Relaxed point defects in Ag2W2O7 (P-1)

Each is one defect in a periodic cell, named by the atoms that it adds and removes. Nearby atoms may have rearranged, and its site needn't be the most stable one. Unless it was free, the lattice is the bulk crystal's, which may come from another functional.

One O vacancy (Ag16O55W16, charge +2), loosely relaxed in r2SCAN:
87
Lattice="-6.4598 -2.1258 -7.4087 7.2828 4.6308 -7.0811 3.8479 -9.1143 -7.1842" pbc="T T T"
W 3.007 -7.669 -19.75
Ag 3.801 -4.427 -18.354
O 2.466 -7.044 -18.172
O 5.088 -3.464 -16.565
W 6.848 -3.989 -16.264
Ag 3.31 -6.426 -16.235
O 0.705 -5.464 -15.876
O 6.724 -5.739 -15.777
O 2.555 -3.422 -15.556
O 2.537 -8.231 -14.947
O 4.372 -1.373 -14.84
W 4.165 -3.068 -14.704
O -1.742 -10.224 -14.58
O -0.006 -3.376 -14.487
O 4.246 -5.423 -14.437
O 6.061 -3.595 -14.321
W 0.102 -5.696 -14.157
W 1.834 1.191 -14.22
O 1.737 -0.52 -14.087
O 0.04 -7.403 -13.976
W 6.056 -5.835 -13.808
O 3.46 1.573 -13.385
O 7.763 -5.416 -13.26
O 1.725 -5.222 -13.321
O 3.67 -3.319 -12.962
O 9.542 -3.359 -12.937
Ag -0.798 -9.245 -12.78
Ag 0.854 -2.246 -12.758
W -2.625 -5.459 -12.574
Ag 6.999 -2.433 -12.575
O -2.609 -7.192 -12.382
W 3.327 -5.476 -12.396
O -0.866 -0.286 -12.382
O 1.042 1.706 -12.412
O 3.303 -7.2 -12.252
O -0.708 -5.185 -12.338
O 5.068 -0.353 -12.24
O 5.315 -5.327 -12.142
Ag -1.811 -2.137 -11.245
Ag 4.318 -2.244 -11.057
O -3.164 -4.861 -10.987
O 0.128 -8.664 -10.849
O 2.823 -4.896 -10.808
O 1.755 -1.691 -10.839
O 4.559 1.987 -10.842
Ag 0.312 -4.193 -10.654
O 7.825 -1.772 -10.634
Ag 2.171 2.362 -10.627
Ag 6.466 -4.372 -10.392
O 3.602 -8.223 -9.359
O -0.671 -1.326 -9.437
O 1.29 0.63 -9.372
O 5.546 -6.242 -9.312
O 5.387 -1.43 -9.27
W 5.535 -7.977 -9.176
W 1.237 -1.108 -9.243
O 7.294 0.568 -9.24
Ag -2.384 -4.05 -9.116
W 7.286 -1.163 -9.052
Ag 3.754 -4.193 -8.959
O -4.926 -3.181 -8.882
Ag 5.579 2.51 -8.94
O 1.037 -3.324 -8.727
O -3.118 -1.169 -8.457
O 1.099 -7.923 -8.432
O 2.918 -1.338 -8.33
O 2.97 -5.999 -7.654
W 2.844 -7.704 -7.57
W -1.466 -0.823 -7.632
O 4.616 0.804 -7.645
W 4.53 -0.905 -7.487
O -1.378 -3.143 -7.35
O 0.446 -1.251 -7.245
O 6.367 3.695 -7.18
O 4.677 -3.227 -7.147
W 0.533 -3.552 -6.967
O 0.367 -5.263 -6.856
O 2.13 1.573 -6.568
O 2.184 -3.208 -6.132
O -1.979 -1.062 -5.881
O 3.981 -1.148 -5.746
Ag 1.4 -0.326 -5.433
W -2.165 -3.257 -5.345
O -0.255 -3.05 -5.162
Ag -1.222 -0.066 -3.966
O 2.218 0.564 -3.587
Ag 0.861 -2.208 -3.362

One Ag vacancy (Ag15O56W16, charge -1), loosely relaxed in r2SCAN:
87
Lattice="-6.4598 -2.1258 -7.4087 7.2828 4.6308 -7.0811 3.8479 -9.1143 -7.1842" pbc="T T T"
W 2.978 -7.695 -19.715
Ag 3.828 -4.45 -18.354
O 2.419 -7.088 -18.138
O 4.907 -3.598 -16.567
Ag 3.291 -6.428 -16.235
O 0.612 -5.477 -15.939
O 6.675 -5.527 -15.83
O 2.461 -3.488 -15.58
O 2.46 -8.256 -14.988
O 4.218 -1.388 -14.916
W 4.097 -3.098 -14.771
O -1.706 -10.284 -14.543
O 4.232 -5.408 -14.473
O -0.006 -3.404 -14.517
O 6.021 -3.459 -14.38
W 0.102 -5.697 -14.172
W 6.146 -5.775 -14.081
W 1.843 1.151 -14.144
O -0.037 -7.407 -14.028
O 1.709 -0.557 -13.986
O 1.758 -5.339 -13.376
O 7.786 -5.395 -13.259
O 3.478 1.53 -13.328
O 3.588 -3.343 -13.019
O 9.598 -3.377 -12.859
Ag -0.804 -9.244 -12.758
Ag 0.882 -2.409 -12.709
W -2.565 -5.411 -12.551
Ag 6.916 -2.43 -12.598
W 3.429 -5.524 -12.456
O -2.625 -7.147 -12.373
O -0.694 -5.169 -12.414
W 5.144 1.367 -12.381
O 3.411 -7.265 -12.303
O 5.357 -5.272 -12.291
O -0.885 -0.315 -12.343
O 1.036 1.673 -12.34
O 5.117 -0.368 -12.21
Ag -1.796 -2.204 -11.202
Ag 2.528 -9.12 -11.119
Ag 4.252 -2.286 -11.089
O -3.108 -4.788 -10.974
O 0.081 -8.515 -10.888
O 3.017 -4.958 -10.845
O 1.803 -1.727 -10.837
O 4.583 1.974 -10.802
O 7.797 -1.788 -10.689
Ag 6.358 -4.384 -10.462
Ag 2.101 2.522 -10.532
O -0.475 -6.21 -9.461
O -0.675 -1.412 -9.411
O 1.218 0.584 -9.438
O 3.633 -8.269 -9.327
W -0.468 -7.931 -9.295
O 5.596 -6.311 -9.302
O 5.345 -1.404 -9.307
W 1.227 -1.156 -9.263
O 7.3 0.553 -9.272
Ag -2.04 -4.264 -9.123
W 7.247 -1.181 -9.107
Ag 3.657 -4.175 -8.942
Ag 5.472 2.647 -8.909
O -4.942 -3.243 -8.814
O 1.129 -3.265 -8.622
O 1.2 -8.109 -8.355
O -3.101 -1.266 -8.444
O 2.905 -1.246 -8.32
O 2.99 -6.056 -7.648
W -1.469 -0.852 -7.613
O 4.695 0.815 -7.647
W 2.839 -7.763 -7.527
W 4.539 -0.893 -7.493
O -1.333 -3.155 -7.286
O 4.639 -3.187 -7.193
O 0.427 -1.19 -7.216
O 6.385 3.664 -7.122
W 0.589 -3.512 -6.908
O 2.184 1.627 -6.754
O 0.487 -5.225 -6.744
O 2.192 -3.099 -6.045
O -2.019 -1.065 -5.87
O 4.016 -1.099 -5.745
Ag 1.349 -0.175 -5.452
O -0.25 -2.989 -5.09
O 2.217 0.479 -3.552
Ag 0.868 -2.157 -3.328
W 1.7 1.072 -1.955

One W vacancy (Ag16O56W15, charge -6), loosely relaxed in r2SCAN:
87
Lattice="-6.4598 -2.1258 -7.4087 7.2828 4.6308 -7.0811 3.8479 -9.1143 -7.1842" pbc="T T T"
W 3.059 -7.639 -19.618
Ag 4.086 -4.439 -18.299
O 2.59 -7.14 -17.985
Ag 6.079 -6.476 -17.641
O 4.834 -3.77 -16.396
Ag 3.371 -6.386 -16.132
O 0.815 -5.451 -16.061
O 6.778 -5.921 -15.496
O 2.502 -3.417 -15.456
O 2.56 -8.339 -14.904
W 4.374 -3.215 -14.769
O 4.484 -1.482 -14.836
O 0.04 -3.458 -14.564
O -1.6 -10.334 -14.484
O -0.034 -7.568 -14.276
W 0.041 -5.843 -14.336
O 4.297 -5.529 -14.328
W 1.834 1.154 -14.088
O 1.722 -0.569 -14.001
O 5.992 -3.646 -13.931
W 6.207 -5.811 -13.847
O 1.772 -5.531 -13.504
O 3.542 1.435 -13.346
O 7.794 -5.292 -12.97
O 3.456 -3.463 -12.984
Ag 1.179 -2.557 -12.846
Ag -0.727 -9.392 -12.719
O -0.674 -5.369 -12.681
O 9.736 -3.396 -12.687
Ag 7.106 -2.448 -12.502
W 3.348 -5.484 -12.443
O 5.237 -0.459 -12.326
O -0.889 -0.279 -12.347
O 1.131 1.566 -12.262
O 3.41 -7.269 -12.236
W -2.71 -5.213 -12.185
O -2.592 -6.949 -12.04
O 5.196 -5.293 -12.011
Ag 1.766 -8.278 -11.462
Ag -1.423 -2.168 -11.531
Ag 4.365 -2.346 -11.179
O -3.988 -4.898 -11.005
O 2.605 -4.966 -10.868
O 1.834 -1.632 -10.9
O 0.037 -9.134 -10.797
Ag 0.468 -4.482 -10.76
O -1.67 -4.214 -10.822
O 4.714 1.762 -10.809
O 8.021 -1.656 -10.693
Ag 6.355 -4.325 -10.399
O -0.58 -1.352 -9.436
O 5.468 -1.391 -9.417
O 1.34 0.64 -9.368
O 5.652 -6.329 -9.31
W 1.298 -1.11 -9.289
Ag 5.075 3.549 -9.251
O 3.649 -8.203 -9.225
O 7.336 0.574 -9.189
Ag 3.626 -4.282 -9.078
W 7.438 -1.166 -9.071
Ag -2.784 -4.195 -8.893
O -4.996 -3.237 -8.782
O 1.172 -3.281 -8.711
O -3.036 -1.308 -8.479
O 2.978 -1.347 -8.457
O 1.27 -8.015 -8.146
O 4.678 0.712 -7.66
O 4.796 -3.26 -7.613
W 4.634 -1.007 -7.637
W -1.407 -0.948 -7.64
O 3.081 -5.997 -7.53
W 2.837 -7.719 -7.44
O -1.243 -3.188 -7.355
O 0.533 -1.256 -7.226
W 0.686 -3.548 -6.952
O 6.397 3.691 -7.04
O 0.505 -5.266 -6.852
O 2.327 -3.248 -6.178
O 2.275 1.617 -6.229
O 4.003 -1.345 -5.925
O -1.937 -1.216 -5.917
W -2.052 -3.342 -5.342
Ag 1.117 -0.188 -5.344
O -0.153 -3.085 -5.154
O 2.13 0.412 -3.499
Ag 0.342 -2.004 -3.198
W 1.686 1.061 -1.911

One W vacancy (Ag16O56W15, charge -5, atomic moments summing to 0.9 μB), loosely relaxed in r2SCAN:
87
Lattice="-6.4598 -2.1258 -7.4087 7.2828 4.6308 -7.0811 3.8479 -9.1143 -7.1842" pbc="T T T"
W 3.035 -7.643 -19.653
Ag 3.838 -4.376 -18.324
O 2.491 -7.057 -18.067
Ag 5.916 -6.31 -17.718
O 4.767 -3.766 -16.467
Ag 3.303 -6.388 -16.167
O 0.792 -5.469 -16.056
O 6.633 -5.969 -15.612
O 2.478 -3.419 -15.457
O 2.591 -8.304 -14.91
W 4.371 -3.224 -14.808
O 4.498 -1.493 -14.842
O -1.641 -10.288 -14.513
O 0.031 -3.49 -14.532
O 4.274 -5.522 -14.366
O -0.018 -7.595 -14.26
W 0.062 -5.86 -14.331
O 6.015 -3.664 -14.021
W 1.88 1.178 -14.029
W 6.186 -5.837 -13.916
O 1.832 -0.539 -13.866
O 1.785 -5.539 -13.507
O 3.524 1.595 -13.203
O 7.828 -5.361 -13.123
O 3.485 -3.458 -13.011
Ag -0.928 -9.177 -12.774
O 9.662 -3.367 -12.798
Ag 1.179 -2.557 -12.833
O -0.617 -5.409 -12.646
W 3.374 -5.466 -12.464
Ag 7.037 -2.466 -12.508
O 3.456 -7.253 -12.255
O -0.859 -0.27 -12.284
O -2.474 -7.081 -12.225
W -2.641 -5.324 -12.2
O 5.162 -0.347 -12.209
O 1.099 1.666 -12.223
O 5.241 -5.292 -12.082
Ag 1.723 -8.12 -11.556
Ag -1.424 -2.185 -11.504
Ag 4.348 -2.32 -11.177
O -0.05 -8.937 -10.905
O -3.856 -5.207 -10.919
O 2.656 -4.938 -10.88
O 1.836 -1.69 -10.855
O -1.64 -4.264 -10.835
Ag 0.506 -4.48 -10.747
O 7.94 -1.637 -10.686
O 4.838 1.948 -10.712
Ag 6.357 -4.341 -10.423
O 5.674 -6.366 -9.369
O -0.598 -1.385 -9.382
O 5.431 -1.404 -9.364
O 1.309 0.607 -9.373
Ag 4.891 3.65 -9.403
O 3.731 -8.318 -9.294
W 1.284 -1.134 -9.259
Ag 3.65 -4.257 -9.077
O 7.298 0.585 -9.127
W 7.396 -1.153 -9.038
Ag -2.637 -4.188 -8.874
O -4.871 -3.262 -8.7
O 1.14 -3.314 -8.649
O 2.954 -1.363 -8.398
O -3.034 -1.27 -8.393
O 1.334 -8.241 -8.34
O 2.969 -6.066 -7.71
W 4.607 -1.036 -7.58
W -1.389 -0.905 -7.59
O 4.657 0.68 -7.57
W 2.842 -7.788 -7.532
O 4.783 -3.296 -7.538
O -1.273 -3.162 -7.244
O 0.536 -1.259 -7.188
O 6.463 3.651 -7.02
W 0.679 -3.557 -6.886
O 0.469 -5.272 -6.779
O 2.249 1.601 -6.277
O 2.323 -3.278 -6.12
O 3.997 -1.402 -5.861
O -1.892 -1.116 -5.848
W -2.041 -3.239 -5.269
Ag 1.284 -0.264 -5.33
O -0.129 -3.043 -5.091
O 2.284 0.338 -3.48
Ag 0.563 -2.079 -3.158
W 1.747 1.028 -1.934

One interstitial O atom (Ag16O57W16, charge -2), loosely relaxed in r2SCAN:
89
Lattice="-6.4598 -2.1258 -7.4087 7.2828 4.6308 -7.0811 3.8479 -9.1143 -7.1842" pbc="T T T"
Ag 3.76 -4.461 -18.433
O 2.204 -7.207 -18.252
Ag 5.82 -6.528 -17.767
O 4.91 -3.549 -16.72
Ag 3.125 -6.468 -16.432
O 6.757 -5.474 -16.004
O 0.616 -5.477 -15.915
O 2.456 -3.547 -15.727
O 2.457 -8.245 -14.983
O 4.287 -5.449 -14.934
W 4.079 -3.253 -14.855
O 4.157 -1.52 -14.868
O -1.74 -10.304 -14.513
O 5.994 -3.54 -14.466
O 0.029 -3.416 -14.46
W 5.995 -5.893 -14.259
W 0.171 -5.706 -14.148
W 1.815 1.144 -14.087
O -0.061 -7.413 -14.044
O 1.727 -0.569 -13.933
O 7.783 -5.59 -13.463
O 1.825 -5.478 -13.379
O 3.443 1.581 -13.288
O 3.462 -3.598 -13.172
O 9.487 -3.462 -12.869
Ag -0.825 -9.225 -12.778
Ag 6.949 -2.574 -12.695
Ag 0.885 -2.402 -12.678
O 5.357 -5.43 -12.595
W -1.004 1.314 -12.641
W -2.562 -5.419 -12.547
O -2.637 -7.156 -12.412
O -0.899 -0.409 -12.392
O -0.66 -5.204 -12.343
O 0.941 1.638 -12.349
O 5.059 -0.295 -12.169
O 3.606 -7.168 -12.071
W 3.286 -5.423 -12.034
Ag 4.422 -2.171 -11.357
Ag 2.491 -9.007 -11.145
Ag -1.789 -2.257 -11.129
O 0.134 -8.398 -10.982
O -3.074 -4.827 -10.946
O 2.088 -5.486 -10.75
O 4.208 -4.253 -10.813
O 1.75 -1.781 -10.781
O 7.717 -1.802 -10.755
O 4.54 2.049 -10.797
Ag 6.452 -4.541 -10.646
Ag 0.201 -4.273 -10.482
O 1.229 0.583 -9.487
W -0.49 -7.988 -9.362
O -0.675 -1.391 -9.383
O 3.638 -8.296 -9.305
O -0.505 -6.237 -9.32
O 7.279 0.521 -9.29
O 5.617 -6.355 -9.25
O 5.328 -1.426 -9.234
W 7.215 -1.22 -9.152
W 1.257 -1.131 -9.208
Ag -2.297 -4.285 -8.959
Ag 5.316 2.724 -8.889
O -4.942 -3.273 -8.767
Ag 3.677 -4.386 -8.724
O 1.074 -3.287 -8.579
O 1.206 -8.134 -8.396
O -3.104 -1.299 -8.393
O 2.902 -1.251 -8.263
O 2.91 -6.101 -7.554
W -1.471 -0.84 -7.613
O 4.732 0.791 -7.612
W 2.795 -7.818 -7.518
W 4.569 -0.913 -7.445
O -1.355 -3.146 -7.248
O 0.428 -1.188 -7.195
O 6.38 3.629 -7.152
O 4.67 -3.156 -7.087
O 2.086 1.492 -7.033
W 0.567 -3.495 -6.832
O 0.451 -5.202 -6.654
O 2.189 -3.082 -6.022
O -2.012 -1.044 -5.857
O 4.038 -1.105 -5.688
Ag 1.274 -0.026 -5.434
W -2.169 -3.19 -5.276
O -0.264 -2.953 -5.05
O 2.253 0.438 -3.505
Ag 0.765 -2.112 -3.259
W 1.69 1.034 -1.923

One interstitial O atom (Ag16O57W16, charge -1, atomic moments summing to 0.9 μB), loosely relaxed in r2SCAN:
89
Lattice="-6.4598 -2.1258 -7.4087 7.2828 4.6308 -7.0811 3.8479 -9.1143 -7.1842" pbc="T T T"
Ag 3.772 -4.479 -18.407
O 2.237 -7.202 -18.207
Ag 5.849 -6.557 -17.767
O 4.91 -3.601 -16.675
Ag 3.163 -6.459 -16.362
O 0.645 -5.509 -15.92
O 6.73 -5.525 -15.941
O 2.462 -3.553 -15.698
O 2.475 -8.243 -14.983
O 4.168 -1.493 -14.894
O 4.263 -5.45 -14.763
W 4.083 -3.219 -14.847
O -1.75 -10.301 -14.518
O 0.019 -3.443 -14.477
O 5.998 -3.527 -14.446
W 6.021 -5.882 -14.221
W 0.17 -5.724 -14.156
W 1.81 1.143 -14.101
O -0.014 -7.431 -14.03
O 1.728 -0.568 -13.941
O 7.76 -5.552 -13.393
O 1.807 -5.428 -13.324
O 3.428 1.598 -13.293
O 3.488 -3.526 -13.134
O 9.493 -3.455 -12.854
Ag -0.823 -9.235 -12.776
Ag 6.946 -2.534 -12.688
Ag 0.873 -2.407 -12.702
W -2.582 -5.457 -12.576
W -0.987 1.321 -12.604
O 5.366 -5.374 -12.48
O -2.64 -7.192 -12.423
O -0.684 -5.223 -12.369
O -0.916 -0.407 -12.387
O 0.94 1.631 -12.343
O 5.058 -0.278 -12.206
O 3.536 -7.135 -12.12
W 3.363 -5.386 -12.119
Ag 4.359 -2.099 -11.332
Ag -1.798 -2.267 -11.16
Ag 2.512 -9.034 -11.147
O -3.097 -4.861 -10.978
O 0.12 -8.475 -10.944
O 1.738 -1.766 -10.806
O 4.553 2.057 -10.802
O 2.295 -5.259 -10.688
O 4.365 -4.204 -10.745
O 7.72 -1.828 -10.743
Ag 6.492 -4.523 -10.637
Ag 0.201 -4.291 -10.536
O 1.247 0.59 -9.465
O -0.495 -6.25 -9.38
O -0.683 -1.377 -9.405
O 3.617 -8.291 -9.304
W -0.48 -7.994 -9.336
O 5.587 -6.342 -9.266
O 5.337 -1.441 -9.252
O 7.291 0.51 -9.292
W 1.244 -1.131 -9.226
W 7.22 -1.227 -9.144
Ag -2.312 -4.252 -9.009
Ag 5.362 2.679 -8.888
Ag 3.47 -4.374 -8.82
O -4.953 -3.269 -8.777
O 1.057 -3.296 -8.619
O 1.193 -8.151 -8.374
O -3.118 -1.271 -8.409
O 2.899 -1.29 -8.292
W -1.478 -0.836 -7.631
O 4.708 0.763 -7.62
W 2.793 -7.818 -7.501
O 2.902 -6.1 -7.547
W 4.556 -0.943 -7.469
O -1.375 -3.134 -7.281
O 0.426 -1.202 -7.215
O 4.67 -3.224 -7.143
O 6.364 3.629 -7.138
W 0.542 -3.503 -6.866
O 2.089 1.511 -6.947
O 0.409 -5.209 -6.702
O 2.181 -3.126 -6.068
O -2.006 -1.039 -5.869
O 4.028 -1.15 -5.715
Ag 1.285 -0.098 -5.434
W -2.176 -3.172 -5.294
O -0.265 -2.955 -5.082
O 2.225 0.45 -3.519
Ag 0.784 -2.136 -3.28
W 1.673 1.047 -1.933

One interstitial Ag atom (Ag17O56W16, charge +1), loosely relaxed in r2SCAN:
89
Lattice="-6.4598 -2.1258 -7.4087 7.2828 4.6308 -7.0811 3.8479 -9.1143 -7.1842" pbc="T T T"
W 2.969 -7.664 -19.736
Ag 3.664 -4.436 -18.309
O 2.45 -7.02 -18.157
O 4.82 -3.556 -16.53
W 6.736 -3.326 -16.333
Ag 3.298 -6.428 -16.202
O 0.65 -5.411 -15.985
O 6.606 -5.534 -15.83
O 2.408 -3.363 -15.528
O 2.545 -8.265 -14.936
O 4.229 -1.322 -14.885
W 4.066 -3.027 -14.756
O -1.738 -10.287 -14.602
O 4.213 -5.323 -14.452
O -0.027 -3.373 -14.489
O 6.011 -3.424 -14.38
W 0.149 -5.628 -14.231
O 0.097 -7.354 -14.056
W 6.117 -5.754 -14.08
W 1.86 1.168 -14.137
O 1.727 -0.539 -13.975
O 1.769 -5.205 -13.412
O 7.76 -5.387 -13.27
O 3.484 1.556 -13.284
O 9.543 -3.36 -12.954
O 3.595 -3.268 -12.98
Ag -1.127 -9.274 -12.785
Ag 0.898 -2.336 -12.717
W -2.564 -5.503 -12.607
Ag 6.916 -2.4 -12.569
O -2.576 -7.239 -12.466
O 3.361 -7.139 -12.366
W 3.45 -5.375 -12.445
O -0.664 -5.211 -12.402
W 5.167 1.345 -12.388
O 1.025 1.718 -12.357
O -0.906 -0.278 -12.342
O 5.336 -5.223 -12.246
O 5.134 -0.388 -12.227
Ag 1.354 -7.809 -12.096
Ag -1.733 -2.207 -11.222
O -3.092 -4.947 -10.996
Ag 4.253 -2.236 -11.042
O -0.246 -8.583 -10.915
O 2.859 -4.848 -10.855
O 1.8 -1.706 -10.824
O 4.679 1.951 -10.788
O 7.813 -1.661 -10.677
Ag 0.404 -4.327 -10.618
Ag 6.422 -4.387 -10.453
Ag 2.08 2.511 -10.535
O 3.675 -8.335 -9.384
O -0.483 -6.231 -9.438
O -0.659 -1.367 -9.416
O 1.276 0.614 -9.395
O 5.587 -6.323 -9.339
O 5.327 -1.359 -9.271
W 1.249 -1.119 -9.238
O 7.216 0.639 -9.233
Ag -2.229 -4.173 -9.11
W 7.22 -1.1 -9.095
Ag 3.74 -4.221 -8.949
O -4.862 -3.25 -8.79
Ag 5.516 2.484 -8.822
O 1.093 -3.312 -8.691
O 1.189 -8.203 -8.485
O -3.088 -1.219 -8.409
O 2.905 -1.31 -8.29
O 2.935 -6.099 -7.782
W 2.802 -7.805 -7.614
W -1.434 -0.863 -7.616
O 4.589 0.811 -7.551
W 4.514 -0.902 -7.45
O -1.334 -3.16 -7.312
O 4.682 -3.213 -7.186
O 0.478 -1.243 -7.231
O 6.396 3.648 -7.136
W 0.579 -3.56 -6.941
O 0.445 -5.27 -6.817
O 2.108 1.658 -6.731
O 2.232 -3.207 -6.127
O -1.911 -1.083 -5.845
O 4 -1.169 -5.703
Ag 1.49 -0.256 -5.485
O -0.197 -3.061 -5.13
Ag -0.88 -0.532 -3.807
O 2.275 0.45 -3.557
Ag 1.12 -2.374 -3.316
W 1.732 1.06 -1.974

One interstitial W atom (Ag16O56W17, charge +6), loosely relaxed in r2SCAN:
89
Lattice="-6.4598 -2.1258 -7.4087 7.2828 4.6308 -7.0811 3.8479 -9.1143 -7.1842" pbc="T T T"
W 2.925 -7.705 -19.759
Ag 3.567 -4.519 -18.311
O 2.385 -7.087 -18.175
O 4.965 -3.591 -16.712
Ag 3.232 -6.555 -16.192
O 6.64 -5.586 -15.992
O 0.679 -5.492 -15.886
O 2.479 -3.437 -15.628
W 4.172 -3.111 -14.972
O 4.3 -1.409 -15.019
O -1.782 -10.203 -14.57
O 2.401 -8.32 -14.564
O 4.229 -5.383 -14.532
O 6.095 -3.496 -14.535
O 0.019 -3.418 -14.434
W 6.131 -5.865 -14.235
W 0.163 -5.401 -14.166
W 1.871 1.226 -14.092
O 1.831 -0.486 -13.971
O 0.235 -7.304 -13.692
O 7.737 -5.514 -13.361
O 1.791 -5.123 -13.355
O 3.452 1.679 -13.159
O 3.725 -3.323 -13.077
O 9.41 -3.383 -12.955
W 1.536 -8.152 -12.724
Ag 6.934 -2.449 -12.689
Ag 0.806 -2.126 -12.689
Ag -1.347 -9.229 -12.622
W -2.561 -5.514 -12.551
W 3.523 -5.122 -12.478
O -2.491 -7.247 -12.379
O -0.856 -0.317 -12.361
O 5.319 -5.473 -12.305
O -0.669 -5.121 -12.333
W 5.106 1.328 -12.297
O 0.976 1.764 -12.337
O 2.915 -7.127 -12.218
O 5.081 -0.395 -12.203
Ag -1.857 -2.141 -11.277
O 0.439 -8.326 -11.182
O -3.123 -4.943 -10.974
Ag 4.272 -2.204 -11.032
O 3.024 -4.713 -10.861
O 1.881 -1.69 -10.807
O 7.741 -1.753 -10.729
O 4.731 1.921 -10.683
Ag 1.984 2.488 -10.553
Ag 6.525 -4.504 -10.506
Ag 0.216 -4.216 -10.538
O -0.373 -6.313 -9.451
O -0.723 -1.198 -9.466
O 3.64 -8.262 -9.387
W -0.393 -8.02 -9.36
O 1.229 0.601 -9.401
O 5.551 -6.253 -9.278
O 7.225 0.572 -9.291
W 5.504 -7.997 -9.165
O 5.352 -1.426 -9.208
W 1.315 -1.121 -9.236
W 7.238 -1.158 -9.147
Ag -2.364 -4.1 -9.046
Ag 3.893 -4.375 -8.888
O 0.901 -3.202 -8.7
O -4.818 -3.134 -8.736
Ag 5.551 2.418 -8.713
O 1.221 -8.302 -8.522
O -3.13 -1.119 -8.361
O 2.912 -1.307 -8.28
W -1.418 -1.013 -7.781
O 2.803 -6.074 -7.727
W 2.797 -7.78 -7.553
O 4.618 0.782 -7.485
W 4.513 -0.92 -7.445
O -1.457 -2.931 -7.254
O 0.448 -1.203 -7.202
O 4.738 -3.295 -7.133
O 6.419 3.655 -7.115
O 0.243 -5.164 -6.858
W 0.578 -3.486 -6.88
O 2.084 1.558 -6.905
O 2.252 -3.304 -6.152
O 3.972 -1.238 -5.721
O -2.003 -0.863 -5.677
Ag 1.522 -0.259 -5.458
O -0.25 -2.993 -5.148
Ag -0.815 -0.637 -3.644
O 2.269 0.536 -3.544
Ag 1.149 -2.434 -3.163

One interstitial W atom (Ag16O56W17, charge +5, atomic moments summing to 0.9 μB), loosely relaxed in r2SCAN:
89
Lattice="-6.4598 -2.1258 -7.4087 7.2828 4.6308 -7.0811 3.8479 -9.1143 -7.1842" pbc="T T T"
W 2.921 -7.704 -19.753
Ag 3.578 -4.51 -18.313
O 2.374 -7.102 -18.166
O 4.956 -3.596 -16.71
Ag 3.216 -6.545 -16.186
O 6.636 -5.595 -15.981
O 0.662 -5.471 -15.913
O 2.479 -3.433 -15.633
W 4.174 -3.105 -14.963
O 4.305 -1.401 -15.019
O -1.78 -10.217 -14.572
O 2.458 -8.339 -14.563
O 4.221 -5.384 -14.528
O 6.083 -3.509 -14.53
O 0.012 -3.413 -14.452
W 6.122 -5.851 -14.226
W 0.165 -5.45 -14.172
W 1.866 1.223 -14.098
O 1.822 -0.49 -13.975
O 0.25 -7.276 -13.694
O 1.781 -5.079 -13.379
O 7.731 -5.504 -13.347
O 3.448 1.665 -13.165
O 3.723 -3.317 -13.083
O 9.434 -3.389 -12.936
W 1.563 -8.189 -12.705
Ag 6.932 -2.46 -12.692
Ag 0.805 -2.148 -12.699
Ag -1.333 -9.216 -12.645
W -2.547 -5.497 -12.553
W 3.499 -5.134 -12.472
O -2.482 -7.231 -12.385
O -0.863 -0.319 -12.369
O 5.304 -5.453 -12.296
O -0.674 -5.092 -12.332
W 5.108 1.335 -12.304
O 0.974 1.75 -12.333
O 2.893 -7.062 -12.211
O 5.079 -0.39 -12.212
Ag -1.851 -2.147 -11.269
O 0.395 -8.377 -11.134
O -3.118 -4.928 -10.975
Ag 4.283 -2.217 -11.045
O 3.006 -4.659 -10.867
O 1.868 -1.684 -10.816
O 7.744 -1.749 -10.734
O 4.729 1.918 -10.687
Ag 1.977 2.493 -10.553
Ag 6.499 -4.472 -10.516
Ag 0.228 -4.217 -10.539
O -0.354 -6.318 -9.454
O -0.711 -1.213 -9.464
O 3.652 -8.257 -9.385
W -0.393 -8.028 -9.395
O 1.242 0.597 -9.389
O 5.56 -6.243 -9.263
O 7.223 0.571 -9.281
W 5.514 -7.987 -9.15
O 5.346 -1.418 -9.227
W 1.324 -1.127 -9.234
W 7.236 -1.164 -9.145
Ag -2.355 -4.099 -9.048
Ag 3.881 -4.361 -8.887
O 0.92 -3.216 -8.698
O -4.819 -3.144 -8.74
Ag 5.542 2.421 -8.717
O 1.227 -8.311 -8.496
O -3.123 -1.124 -8.355
O 2.924 -1.321 -8.293
W -1.407 -1.012 -7.775
O 2.803 -6.08 -7.729
W 2.778 -7.789 -7.559
O 4.615 0.781 -7.498
W 4.526 -0.924 -7.444
O -1.444 -2.951 -7.258
O 0.466 -1.227 -7.198
O 4.727 -3.269 -7.135
O 6.414 3.651 -7.115
W 0.583 -3.493 -6.88
O 2.078 1.57 -6.884
O 0.253 -5.174 -6.849
O 2.252 -3.303 -6.146
O 3.953 -1.217 -5.725
O -2.02 -0.915 -5.695
Ag 1.52 -0.261 -5.448
O -0.245 -3.001 -5.142
Ag -0.811 -0.631 -3.644
O 2.271 0.543 -3.535
Ag 1.146 -2.444 -3.171
